Relaxed structures from a DFT study of the I2 stacking fault on (0001) in a random wurtzite Ga0.25Al0.75N alloy

They can include metastable forms and reference structures, such as a clean host or a free molecule. Learned potentials proposed many of the starting structures, and made any amorphous part.

The alloy (54 Al, 18 Ga and 72 N atoms), relaxed in r2SCAN:
144
Lattice="9.3759 -5.4132 0 0 10.8263 0 0 1.8044 15.1517" pbc="T T T"
Ga 6.25 -1.825 0.301
Al 1.556 0.899 0.3
Ga 4.671 0.909 0.285
Ga 7.825 0.912 0.314
Al 0.02 3.605 0.312
Al 3.117 3.615 0.293
Al 6.25 3.625 0.275
Al 1.577 6.312 0.302
Al 4.683 6.307 0.293
Al 7.815 6.31 0.297
Al 0.009 9.04 0.296
Al 3.104 9.013 0.29
N 6.288 -1.822 2.243
N 1.555 0.896 2.201
N 4.646 0.92 2.225
N 0.01 3.61 2.212
N 3.115 3.612 2.196
N 6.219 3.635 2.16
N 1.568 6.307 2.2
N 4.688 6.323 2.202
N 7.818 6.359 2.19
N 0.035 9.004 2.193
N 3.081 8.996 2.182
N 7.851 0.882 2.257
Ga 4.673 -0.919 2.83
Al 7.832 -0.913 2.837
Al 0.006 1.81 2.81
Al 3.097 1.816 2.807
Ga 6.25 1.816 2.837
Al 1.562 4.516 2.807
Al 4.675 4.515 2.79
Ga 7.818 4.517 2.822
Al 0.024 7.219 2.821
Al 3.118 7.211 2.803
Al 6.254 7.208 2.818
Al 1.562 9.926 2.819
N 7.816 -0.9 4.735
N 0.005 1.807 4.713
N 3.079 1.782 4.692
N 1.526 4.539 4.703
N 4.723 4.485 4.679
N 0.004 7.229 4.721
N 3.085 7.233 4.701
N 6.297 7.231 4.714
N 1.559 9.923 4.726
N 4.682 -0.956 4.768
N 6.283 1.828 4.778
N 7.822 4.514 4.775
Al 6.263 -1.809 5.334
Al 1.548 0.895 5.333
Al 7.831 0.902 5.328
Al 0.001 3.607 5.322
Ga 3.118 3.611 5.345
Al 1.551 6.321 5.329
Ga 4.69 6.317 5.331
Al 7.833 6.321 5.333
Al 0.006 9.019 5.341
Al 3.107 9.012 5.344
Ga 4.676 0.897 5.356
Al 6.258 3.622 5.352
N 6.216 -1.788 7.224
N 1.567 0.9 7.236
N 7.849 0.928 7.216
N 0.046 3.592 7.218
N 6.243 3.662 7.241
N 1.558 6.312 7.233
N 7.865 6.301 7.226
N 0.008 9.023 7.244
N 3.116 9.007 7.244
N 4.641 0.885 7.294
N 3.128 3.605 7.299
N 4.65 6.287 7.276
Al 0.019 1.811 7.84
Al 7.823 4.513 7.842
Al 0.011 7.226 7.842
Al 3.111 7.21 7.843
Al 1.567 9.927 7.835
Al 4.666 -0.914 7.858
Ga 7.824 -0.903 7.865
Al 3.107 1.803 7.879
Ga 6.246 1.814 7.875
Al 1.567 4.519 7.857
Al 4.684 4.505 7.886
Ga 6.262 7.204 7.867
N 9.33 1.786 9.745
N 0.006 1.871 9.743
N 7.778 4.49 9.747
N 3.13 7.161 9.737
N 1.601 9.95 9.734
N 4.686 -0.868 9.759
N 7.809 -0.898 9.83
N 3.123 1.811 9.784
N 6.24 1.8 9.835
N 1.563 4.518 9.767
N 4.689 4.5 9.793
N 6.301 7.188 9.816
Al 7.824 -2.699 10.405
Al 3.131 0.012 10.396
Al 6.242 -0.004 10.403
Al 1.571 2.721 10.384
Al 4.679 2.704 10.411
Al 7.803 2.706 10.38
Al 0.007 5.415 10.381
Al 3.126 5.395 10.398
Al 6.249 5.396 10.408
Ga 9.37 5.436 10.374
Ga 1.561 8.112 10.381
Ga 4.691 8.115 10.402
N 7.776 -2.726 12.303
N 3.118 -0.01 12.305
N 6.202 -0.037 12.303
N 1.608 2.686 12.284
N 4.683 2.702 12.321
N 7.779 2.74 12.273
N 0.052 5.438 12.272
N 3.132 5.408 12.308
N 6.245 5.415 12.316
N 1.606 8.101 12.337
N 0 10.887 12.332
N 4.678 8.109 12.365
Al 6.24 -1.82 12.935
Al 1.576 0.909 12.93
Al 4.673 0.895 12.919
Ga 7.809 0.9 12.906
Ga 0.008 3.604 12.928
Al 3.127 3.612 12.924
Al 6.237 3.616 12.917
Al 1.584 6.313 12.939
Al 4.683 6.307 12.937
Al 7.8 6.319 12.939
Ga 0.007 9.035 12.93
Al 3.133 9.027 12.945
N 1.564 0.914 14.83
N 4.648 0.875 14.808
N 7.854 0.88 14.845
N 3.071 3.639 14.816
N 6.254 3.648 14.804
N 1.563 6.32 14.84
N 4.677 6.311 14.838
N 7.82 6.317 14.84
N 3.129 9.019 14.844
N 6.251 8.964 14.824
N 9.374 -1.804 14.883
N 0.049 9.052 14.873

The alloy (54 Al, 18 Ga and 72 N atoms), relaxed in r2SCAN:
144
Lattice="9.3759 -5.4132 0 0 10.8263 0 1.5626 -0.9022 15.1516" pbc="T T T"
Ga 6.251 -1.826 0.302
Al 9.395 -1.81 0.312
Al 1.555 0.899 0.3
Ga 4.672 0.909 0.284
Ga 7.825 0.913 0.314
Al 3.117 3.614 0.294
Al 6.251 3.626 0.276
Al 9.384 3.627 0.295
Al 1.577 6.311 0.302
Al 4.684 6.307 0.294
Al 7.816 6.31 0.297
Al 3.105 9.011 0.289
N 7.818 -4.467 2.189
N 6.288 -1.822 2.243
N 9.385 -1.804 2.212
N 1.554 0.897 2.2
N 4.647 0.92 2.224
N 3.115 3.612 2.198
N 6.22 3.635 2.161
N 9.41 3.591 2.193
N 1.568 6.307 2.201
N 4.688 6.323 2.203
N 3.081 8.996 2.181
N 7.851 0.882 2.257
Al 9.38 -3.603 2.81
Al 1.562 -0.899 2.817
Ga 4.673 -0.919 2.829
Al 7.832 -0.913 2.837
Al 3.097 1.815 2.806
Ga 6.25 1.816 2.838
Al 9.4 1.805 2.821
Al 1.561 4.516 2.808
Al 4.676 4.515 2.791
Ga 7.819 4.518 2.823
Al 3.118 7.212 2.803
Al 6.254 7.208 2.819
N 6.296 -3.595 4.714
N 9.378 -3.608 4.713
N 7.816 -0.9 4.734
N 3.08 1.78 4.692
N 9.381 1.815 4.721
N 1.523 4.539 4.705
N 4.725 4.484 4.681
N 3.084 7.236 4.702
N 1.559 9.925 4.723
N 4.681 -0.954 4.766
N 6.284 1.826 4.779
N 7.824 4.515 4.775
Al 7.83 -4.506 5.337
Al 6.262 -1.807 5.331
Al 9.374 -1.81 5.323
Al 1.547 0.896 5.332
Al 7.833 0.902 5.33
Ga 3.116 3.609 5.339
Al 9.385 3.606 5.339
Al 1.552 6.322 5.331
Ga 4.688 6.318 5.33
Al 3.107 9.016 5.344
Ga 4.678 0.896 5.36
Al 6.263 3.62 5.351
N 7.856 -4.525 7.233
N 6.213 -1.783 7.218
N 9.414 -1.831 7.219
N 1.565 0.905 7.234
N 7.853 0.927 7.219
N 9.391 3.608 7.24
N 6.253 3.659 7.24
N 1.563 6.314 7.237
N 3.114 9.017 7.245
N 4.644 0.886 7.301
N 3.123 3.604 7.291
N 4.646 6.288 7.276
Al 1.564 -0.891 7.84
Al 9.39 1.814 7.845
Al 1.559 4.516 7.845
Al 7.833 4.508 7.844
Al 3.112 7.221 7.846
Al 9.389 -3.612 7.853
Al 4.669 -0.914 7.867
Ga 7.821 -0.905 7.864
Al 3.107 1.805 7.875
Ga 6.253 1.814 7.882
Al 4.686 4.498 7.861
Ga 6.252 7.212 7.867
N 1.569 -0.837 9.743
N 9.341 1.786 9.748
N 4.697 4.449 9.75
N 1.512 4.495 9.748
N 7.863 4.482 9.749
N 3.161 7.241 9.743
N 6.254 -3.573 9.817
N 9.372 -3.603 9.768
N 4.69 -0.904 9.777
N 7.803 -0.908 9.826
N 3.123 1.806 9.78
N 6.254 1.795 9.844
Al 9.379 -5.402 10.379
Al 4.689 -2.696 10.407
Al 7.821 -2.709 10.404
Al 3.136 0.007 10.383
Al 6.243 -0.011 10.414
Al 9.363 0.004 10.38
Al 1.561 2.706 10.374
Al 4.683 2.685 10.413
Al 7.817 2.704 10.404
Ga 3.123 5.401 10.383
Ga 6.264 5.397 10.403
Ga 1.556 8.145 10.379
N 7.772 -2.741 12.303
N 3.171 -0.024 12.284
N 6.245 -0.008 12.324
N 9.34 0.037 12.272
N 1.609 2.732 12.267
N 4.691 2.701 12.32
N 7.809 2.717 12.314
N 3.167 5.394 12.339
N 9.335 5.397 12.283
N 4.678 8.11 12.313
N 1.562 8.183 12.335
N 6.244 5.399 12.365
Al 3.138 -1.798 12.934
Al 6.238 -1.813 12.92
Ga 9.373 -1.802 12.909
Ga 1.568 0.896 12.919
Al 4.689 0.903 12.927
Al 7.799 0.914 12.915
Al 3.142 3.605 12.941
Al 6.245 3.6 12.941
Al 9.362 3.619 12.936
Ga 1.569 6.331 12.93
Al 4.697 6.317 12.945
Al 7.804 6.3 12.932
N 3.127 -1.794 14.832
N 6.213 -1.833 14.809
N 9.418 -1.825 14.847
N 4.634 0.93 14.818
N 7.817 0.943 14.802
N 3.124 3.612 14.842
N 6.24 3.603 14.841
N 9.383 3.613 14.837
N 4.692 6.311 14.844
N 7.815 6.257 14.822
N 1.56 0.902 14.877
N 1.612 6.345 14.874

The alloy (54 Al, 18 Ga and 72 N atoms), relaxed in r2SCAN:
144
Lattice="9.3759 -5.4132 0 0 10.8263 0 -1.5626 -0.9022 15.1518" pbc="T T T"
Al 7.814 -4.517 0.296
Al 3.106 -1.814 0.289
Ga 6.249 -1.825 0.301
Al 1.557 0.899 0.299
Ga 4.67 0.91 0.285
Ga 7.824 0.911 0.315
Al 0.02 3.603 0.313
Al 3.117 3.614 0.294
Al 6.248 3.626 0.276
Al 1.577 6.312 0.302
Al 4.683 6.308 0.293
Al 0.009 9.039 0.295
N 7.817 -4.466 2.189
N 3.081 -1.83 2.181
N 6.287 -1.822 2.243
N 1.555 0.896 2.199
N 4.646 0.92 2.224
N 0.01 3.609 2.213
N 3.116 3.611 2.198
N 6.219 3.635 2.161
N 1.569 6.307 2.201
N 4.687 6.323 2.202
N 0.035 9.004 2.192
N 7.851 0.882 2.258
Al 6.252 -3.618 2.818
Al 1.562 -0.899 2.817
Ga 4.672 -0.919 2.829
Al 7.831 -0.913 2.837
Al 0.006 1.809 2.809
Al 3.097 1.814 2.807
Ga 6.25 1.816 2.839
Al 1.562 4.516 2.807
Al 4.676 4.516 2.791
Ga 7.819 4.518 2.821
Al 0.025 7.219 2.821
Al 3.119 7.212 2.803
N 6.293 -3.595 4.712
N 1.559 -0.902 4.723
N 7.815 -0.901 4.736
N 0.005 1.804 4.713
N 3.078 1.779 4.692
N 1.526 4.538 4.705
N 4.725 4.487 4.681
N 0.006 7.229 4.722
N 3.085 7.235 4.701
N 4.679 -0.956 4.766
N 6.283 1.827 4.781
N 7.823 4.517 4.773
Al 7.83 -4.502 5.333
Al 3.104 -1.812 5.345
Al 6.259 -1.809 5.331
Al 1.547 0.893 5.336
Al 7.834 0.903 5.329
Al 0 3.603 5.322
Ga 3.12 3.607 5.341
Al 6.262 3.623 5.35
Al 1.553 6.321 5.329
Ga 4.687 6.32 5.335
Al 0.007 9.022 5.34
Ga 4.675 0.894 5.358
N 7.856 -4.514 7.226
N 3.109 -1.813 7.244
N 6.208 -1.787 7.218
N 1.567 0.897 7.242
N 7.857 0.93 7.22
N 0.043 3.583 7.217
N 6.254 3.664 7.238
N 1.565 6.308 7.233
N 0.008 9.028 7.242
N 4.641 0.881 7.297
N 3.135 3.598 7.293
N 4.643 6.291 7.283
Al 1.57 4.508 7.839
Al 7.828 4.525 7.84
Al 0.022 7.23 7.838
Ga 6.252 -3.615 7.876
Al 1.563 -0.901 7.853
Al 4.662 -0.917 7.865
Ga 7.82 -0.905 7.851
Al 0.018 1.803 7.851
Al 3.107 1.8 7.883
Ga 6.249 1.815 7.865
Al 4.69 4.502 7.872
Al 3.106 7.22 7.855
N 1.567 4.459 9.733
N 7.821 4.574 9.744
N 0.041 7.243 9.737
N 6.249 -3.608 9.837
N 1.567 -0.895 9.766
N 4.675 -0.913 9.775
N 7.767 -0.925 9.804
N 0.004 1.808 9.762
N 3.12 1.797 9.792
N 6.216 1.784 9.816
N 4.736 4.48 9.768
N 3.122 7.26 9.756
Al 4.681 -2.706 10.397
Al 7.824 -2.717 10.393
Al 0.013 0.01 10.377
Al 3.123 -0.004 10.396
Al 6.226 -0.01 10.391
Al 1.561 2.692 10.397
Al 4.676 2.701 10.412
Ga 7.816 2.731 10.389
Ga 0.004 5.408 10.391
Ga 3.133 5.411 10.391
Al 6.256 5.412 10.398
Al 1.569 8.137 10.394
N 4.641 -2.74 12.297
N 7.867 -2.688 12.282
N 0.049 -0.023 12.279
N 3.123 -0.005 12.309
N 6.209 0.028 12.281
N 1.569 2.705 12.308
N 4.678 2.714 12.32
N 7.816 2.768 12.344
N 0.046 5.396 12.345
N 6.212 5.39 12.297
N 1.557 8.113 12.303
N 3.118 5.406 12.356
Ga 7.822 -4.523 12.926
Al 3.112 -1.809 12.916
Ga 6.248 -1.811 12.911
Al 1.567 0.906 12.918
Al 4.672 0.912 12.918
Ga 7.817 0.913 12.932
Al 0.022 3.606 12.943
Al 3.117 3.605 12.938
Al 6.236 3.612 12.941
Al 1.573 6.323 12.944
Al 4.678 6.301 12.93
Al 0.017 9.03 12.933
N 3.086 -1.83 14.805
N 6.291 -1.828 14.849
N 1.509 0.932 14.812
N 4.689 0.942 14.804
N 0 3.612 14.844
N 3.113 3.606 14.839
N 6.256 3.61 14.841
N 1.567 6.313 14.843
N 4.688 6.257 14.82
N 0.002 9.033 14.831
N 7.811 -4.513 14.882
N -1.515 6.343 14.875

The alloy (54 Al, 18 Ga and 72 N atoms), relaxed in r2SCAN:
144
Lattice="9.3759 -5.4132 0 0 10.8263 0 1.5626 0.9022 15.1524" pbc="T T T"
Ga 6.244 -1.829 0.294
Al 9.394 -1.812 0.319
Al 1.554 0.899 0.3
Ga 4.668 0.911 0.279
Ga 7.829 0.912 0.305
Al 3.119 3.615 0.3
Al 6.253 3.627 0.284
Al 9.386 3.626 0.303
Al 1.579 6.311 0.311
Al 4.681 6.306 0.302
Al 7.813 6.31 0.299
Al 3.101 9.012 0.292
N 6.286 -1.823 2.239
N 9.386 -1.805 2.216
N 1.555 0.895 2.201
N 4.646 0.92 2.22
N 3.117 3.612 2.202
N 6.221 3.637 2.166
N 9.412 3.591 2.197
N 1.569 6.307 2.207
N 4.687 6.324 2.207
N 7.817 6.36 2.191
N 3.08 8.996 2.183
N 7.853 0.883 2.253
Al 9.381 -3.604 2.812
Ga 4.674 -0.918 2.827
Al 7.831 -0.913 2.833
Al 3.098 1.814 2.808
Ga 6.251 1.814 2.835
Al 9.4 1.805 2.824
Al 1.562 4.515 2.812
Al 4.676 4.516 2.795
Ga 7.82 4.519 2.826
Al 3.118 7.212 2.809
Al 6.253 7.21 2.82
Al 1.562 9.927 2.822
N 9.381 -3.609 4.715
N 7.817 -0.901 4.732
N 3.08 1.779 4.694
N 9.381 1.816 4.725
N 1.524 4.538 4.709
N 4.723 4.487 4.683
N 3.084 7.235 4.707
N 6.295 7.233 4.714
N 1.558 9.923 4.728
N 4.682 -0.954 4.765
N 6.283 1.827 4.777
N 7.823 4.515 4.776
Al 6.263 -1.806 5.331
Al 9.374 -1.811 5.326
Al 1.548 0.894 5.337
Al 7.831 0.902 5.326
Ga 3.118 3.608 5.342
Al 9.382 3.607 5.345
Al 1.552 6.32 5.334
Ga 4.69 6.32 5.336
Al 7.831 6.322 5.335
Al 3.108 9.016 5.345
Ga 4.678 0.896 5.359
Al 6.26 3.622 5.35
N 6.217 -1.781 7.218
N 9.417 -1.835 7.224
N 1.567 0.897 7.24
N 7.85 0.928 7.212
N 6.245 3.664 7.237
N 1.563 6.309 7.241
N 7.858 6.305 7.226
N 3.118 9.017 7.242
N 4.645 0.886 7.301
N 3.129 3.6 7.293
N 9.382 3.612 7.251
N 4.649 6.294 7.282
Al 9.386 1.811 7.841
Al 1.566 4.507 7.85
Al 7.818 4.519 7.846
Al 3.111 7.223 7.848
Al 1.567 9.925 7.846
Al 9.392 -3.619 7.854
Al 4.674 -0.912 7.866
Ga 7.824 -0.901 7.863
Al 3.107 1.801 7.88
Ga 6.252 1.819 7.874
Al 4.683 4.505 7.873
Ga 6.259 7.216 7.871
N 9.333 1.782 9.733
N 1.557 4.457 9.745
N 7.767 4.539 9.742
N 3.127 7.264 9.737
N 1.602 9.943 9.743
N 9.381 -3.623 9.758
N 4.703 -0.897 9.766
N 7.815 -0.899 9.815
N 3.12 1.797 9.779
N 6.246 1.81 9.823
N 4.683 4.472 9.763
N 6.295 7.248 9.814
Al 6.251 -1.788 10.398
Al 9.371 -1.826 10.362
Al 1.564 0.898 10.371
Al 4.681 0.903 10.381
Al 7.8 0.903 10.388
Al 3.122 3.597 10.37
Al 6.246 3.615 10.389
Ga 9.37 3.619 10.37
Ga 1.562 6.302 10.367
Ga 4.691 6.316 10.402
Al 7.827 6.315 10.387
Al 3.143 9.041 10.369
N 6.251 -1.801 12.304
N 9.332 -1.844 12.257
N 1.563 0.846 12.276
N 4.682 0.914 12.293
N 7.769 0.93 12.289
N 3.159 3.635 12.272
N 6.245 3.62 12.298
N 9.341 3.626 12.325
N 1.607 6.293 12.311
N 7.814 6.301 12.297
N 3.184 9.05 12.271
N 4.695 6.32 12.363
Al 7.795 -2.728 12.907
Al 3.136 0.005 12.912
Al 6.233 0 12.903
Ga 9.364 -0.009 12.904
Ga 1.567 2.696 12.912
Al 4.687 2.714 12.903
Al 7.796 2.716 12.908
Al 3.144 5.407 12.94
Al 6.256 5.41 12.928
Al 9.373 5.416 12.926
Ga 1.586 8.137 12.917
Al 4.701 8.126 12.93
N 3.123 0.01 14.821
N 6.205 -0.027 14.799
N 9.415 -0.027 14.848
N 4.629 2.739 14.805
N 7.815 2.75 14.8
N 3.124 5.415 14.847
N 6.244 5.41 14.838
N 9.386 5.416 14.835
N 4.691 8.115 14.838
N 7.808 8.054 14.807
N 1.558 2.705 14.878
N 1.621 8.152 14.869

The alloy (54 Al, 18 Ga and 72 N atoms), relaxed in r2SCAN:
144
Lattice="9.3759 -5.4132 0 0 10.8263 0 -1.5626 0.9022 15.152" pbc="T T T"
Ga 6.247 -1.826 0.294
Al 1.554 0.901 0.304
Ga 4.67 0.911 0.273
Ga 7.827 0.915 0.305
Al 0.017 3.603 0.316
Al 3.115 3.615 0.302
Al 6.253 3.626 0.283
Al 1.579 6.311 0.307
Al 4.683 6.304 0.307
Al 7.814 6.308 0.3
Al 0.013 9.038 0.305
Al 3.105 9.011 0.293
N 7.816 -4.467 2.193
N 6.286 -1.822 2.239
N 1.554 0.896 2.203
N 4.646 0.92 2.216
N 0.008 3.61 2.214
N 3.114 3.611 2.203
N 6.22 3.635 2.165
N 1.568 6.307 2.205
N 4.687 6.322 2.211
N 0.036 9.004 2.199
N 3.081 8.996 2.184
N 7.851 0.883 2.253
Al 1.563 -0.899 2.821
Ga 4.674 -0.917 2.827
Al 7.83 -0.912 2.834
Al 0.004 1.81 2.811
Al 3.098 1.813 2.808
Ga 6.25 1.814 2.836
Al 1.56 4.516 2.81
Al 4.676 4.514 2.795
Ga 7.819 4.518 2.826
Al 0.023 7.218 2.824
Al 3.118 7.212 2.808
Al 6.253 7.211 2.821
N 6.295 -3.594 4.716
N 7.817 -0.901 4.734
N 0.005 1.805 4.714
N 3.081 1.778 4.693
N 1.524 4.538 4.707
N 4.724 4.486 4.683
N 0.005 7.229 4.725
N 3.084 7.235 4.705
N 1.559 9.924 4.727
N 4.682 -0.954 4.765
N 6.283 1.826 4.778
N 7.823 4.515 4.777
Al 7.832 -4.504 5.335
Al 6.262 -1.806 5.332
Al 1.547 0.894 5.335
Al 7.832 0.901 5.327
Al -0.001 3.603 5.326
Ga 3.117 3.608 5.34
Al 1.552 6.32 5.333
Ga 4.688 6.319 5.335
Al 0.007 9.02 5.345
Al 3.108 9.015 5.345
Ga 4.678 0.896 5.361
Al 6.26 3.621 5.352
N 7.86 -4.522 7.227
N 6.215 -1.782 7.22
N 1.566 0.9 7.238
N 7.852 0.927 7.214
N 0.044 3.58 7.224
N 6.246 3.662 7.24
N 1.563 6.309 7.238
N 0.01 9.026 7.25
N 3.116 9.015 7.242
N 4.644 0.886 7.303
N 3.127 3.601 7.291
N 4.645 6.292 7.282
Al 1.569 -0.896 7.846
Al 7.822 4.516 7.845
Al 0.015 7.225 7.84
Al 4.669 -0.913 7.866
Ga 7.825 -0.904 7.862
Al 0.016 1.798 7.856
Al 3.105 1.803 7.878
Ga 6.254 1.816 7.875
Al 1.567 4.511 7.852
Al 4.681 4.503 7.873
Al 3.108 7.222 7.852
Ga 6.258 7.211 7.866
N 1.607 -0.869 9.743
N 1.561 4.467 9.748
N 7.775 4.532 9.743
N -0.036 7.2 9.729
N 3.122 7.261 9.743
N 6.293 -3.589 9.807
N 4.694 -0.901 9.766
N 7.814 -0.907 9.814
N 0.002 1.801 9.763
N 3.119 1.803 9.773
N 6.252 1.801 9.828
N 4.681 4.464 9.761
Al 7.828 -4.516 10.379
Al 3.134 -1.789 10.378
Al 6.244 -1.798 10.378
Al 1.563 0.913 10.376
Al 4.676 0.902 10.37
Al 7.814 0.896 10.379
Al 0.001 3.6 10.375
Al 3.119 3.597 10.378
Al 6.248 3.61 10.379
Ga 1.557 6.307 10.393
Ga 4.69 6.307 10.398
Ga 0.009 9.036 10.371
N 3.127 -1.805 12.289
N 6.2 -1.837 12.269
N 1.557 0.915 12.288
N 4.637 0.929 12.277
N 7.861 0.884 12.27
N 0.034 3.632 12.276
N 3.114 3.617 12.29
N 6.216 3.631 12.28
N 7.819 6.259 12.283
N 0.061 9.05 12.324
N 1.57 6.318 12.355
N 4.68 6.301 12.357
Ga 7.814 -2.715 12.913
Al 0.015 0.012 12.924
Al 3.108 -0.002 12.895
Ga 6.241 0.002 12.896
Al 1.561 2.713 12.904
Al 4.674 2.719 12.892
Ga 7.826 2.72 12.913
Al 0.012 5.41 12.932
Al 3.121 5.402 12.937
Al 6.252 5.409 12.928
Al 1.585 8.12 12.933
Al 4.667 8.105 12.919
N 0.001 0.013 14.83
N 3.082 -0.028 14.793
N 6.291 -0.022 14.841
N 1.504 2.739 14.805
N 4.692 2.752 14.789
N -0.003 5.417 14.84
N 3.115 5.406 14.844
N 6.265 5.412 14.837
N 1.572 8.113 14.841
N 4.683 8.057 14.816
N 7.808 -2.707 14.879
N -1.507 8.151 14.865

The alloy (54 Al, 18 Ga and 72 N atoms), relaxed in r2SCAN:
144
Lattice="9.3759 -5.4132 0 0 10.8263 0 0 -1.8044 15.1522" pbc="T T T"
Al 7.817 -4.519 0.304
Al 3.104 -1.818 0.296
Ga 6.249 -1.827 0.292
Al 1.555 0.9 0.307
Ga 4.668 0.914 0.279
Ga 7.825 0.914 0.305
Al 0.02 3.606 0.315
Al 3.116 3.618 0.293
Al 6.249 3.629 0.281
Al 1.577 6.31 0.309
Al 4.685 6.304 0.304
Al 0.01 9.038 0.302
N 7.818 -4.468 2.195
N 3.081 -1.833 2.186
N 6.288 -1.823 2.238
N 1.556 0.896 2.205
N 4.645 0.921 2.22
N 0.01 3.611 2.214
N 3.115 3.613 2.197
N 6.218 3.636 2.164
N 1.567 6.306 2.206
N 4.688 6.322 2.209
N 0.035 9.003 2.198
N 7.851 0.882 2.252
Al 6.254 -3.616 2.821
Al 1.562 -0.9 2.821
Ga 4.675 -0.918 2.826
Al 7.831 -0.913 2.834
Al 0.006 1.811 2.812
Al 3.098 1.815 2.808
Ga 6.249 1.814 2.835
Al 1.561 4.515 2.811
Al 4.675 4.515 2.795
Ga 7.818 4.517 2.826
Al 0.022 7.217 2.824
Al 3.118 7.21 2.808
N 6.295 -3.593 4.716
N 1.558 -0.903 4.727
N 7.817 -0.901 4.733
N 0.005 1.805 4.716
N 3.08 1.78 4.693
N 1.525 4.538 4.708
N 4.724 4.486 4.682
N 0.005 7.228 4.725
N 3.084 7.235 4.706
N 4.681 -0.954 4.764
N 6.283 1.827 4.777
N 7.822 4.514 4.777
Al 7.831 -4.505 5.335
Al 3.107 -1.81 5.344
Al 6.262 -1.805 5.332
Al 9.375 -1.809 5.327
Al 1.548 0.894 5.336
Al 7.831 0.901 5.327
Ga 3.118 3.608 5.342
Al 1.552 6.32 5.333
Ga 4.689 6.319 5.336
Al 0.007 9.02 5.345
Ga 4.678 0.896 5.359
Al 6.259 3.621 5.352
N 7.858 -4.523 7.228
N 3.115 -1.808 7.242
N 6.215 -1.779 7.219
N 1.568 0.898 7.24
N 7.851 0.926 7.213
N 0.044 3.581 7.226
N 6.245 3.662 7.238
N 1.564 6.309 7.239
N 4.644 0.886 7.3
N 3.13 3.601 7.292
N 4.647 6.292 7.283
N 0.008 9.023 7.25
Al 1.566 -0.899 7.848
Al 7.82 4.515 7.845
Al 0.012 7.222 7.84
Al 3.11 7.224 7.848
Ga 6.257 -3.61 7.865
Al 4.669 -0.911 7.866
Ga 7.825 -0.902 7.865
Al 0.016 1.796 7.852
Al 3.108 1.803 7.878
Ga 6.252 1.816 7.874
Al 1.57 4.511 7.852
Al 4.683 4.503 7.877
N 1.595 -0.875 9.748
N 9.336 1.776 9.73
N 1.568 4.465 9.747
N 7.771 4.53 9.742
N 3.128 7.268 9.736
N 6.291 -3.575 9.806
N 4.69 -0.897 9.767
N 7.817 -0.904 9.82
N 0.002 1.796 9.755
N 3.124 1.802 9.774
N 6.249 1.803 9.823
N 4.686 4.467 9.769
Al 7.823 -4.514 10.364
Al 3.13 -1.784 10.377
Al 6.243 -1.785 10.388
Al 1.564 0.912 10.368
Al 4.679 0.902 10.38
Al 7.805 0.899 10.389
Al 0.007 3.594 10.363
Al 3.124 3.595 10.383
Al 6.25 3.605 10.391
Ga 9.372 3.609 10.374
Ga 1.568 6.309 10.379
Ga 4.692 6.314 10.396
N 7.773 -4.55 12.259
N 3.121 -1.793 12.289
N 6.199 -1.774 12.289
N 1.595 0.927 12.271
N 4.676 0.909 12.293
N 7.778 0.92 12.287
N 0.046 3.586 12.258
N 3.132 3.614 12.297
N 6.249 3.599 12.3
N 1.622 6.34 12.329
N 0.003 8.967 12.33
N 4.69 6.312 12.356
Al 4.671 -2.704 12.91
Ga 7.806 -2.709 12.891
Ga 0.006 -0.003 12.924
Al 3.122 0.007 12.903
Al 6.234 0.014 12.901
Al 1.581 2.708 12.918
Al 4.684 2.705 12.913
Al 7.803 2.702 12.928
Ga 0.01 5.42 12.913
Al 3.141 5.401 12.938
Al 6.243 5.389 12.918
Al 1.582 8.127 12.93
N 4.643 -2.732 14.804
N 7.855 -2.729 14.838
N 3.065 0.033 14.805
N 6.251 0.047 14.795
N 1.561 2.714 14.83
N 4.677 2.706 14.826
N 7.821 2.707 14.837
N 6.252 5.347 14.816
N 3.131 5.401 14.845
N 1.565 8.131 14.835
N 9.373 -5.411 14.887
N 0.053 5.443 14.866
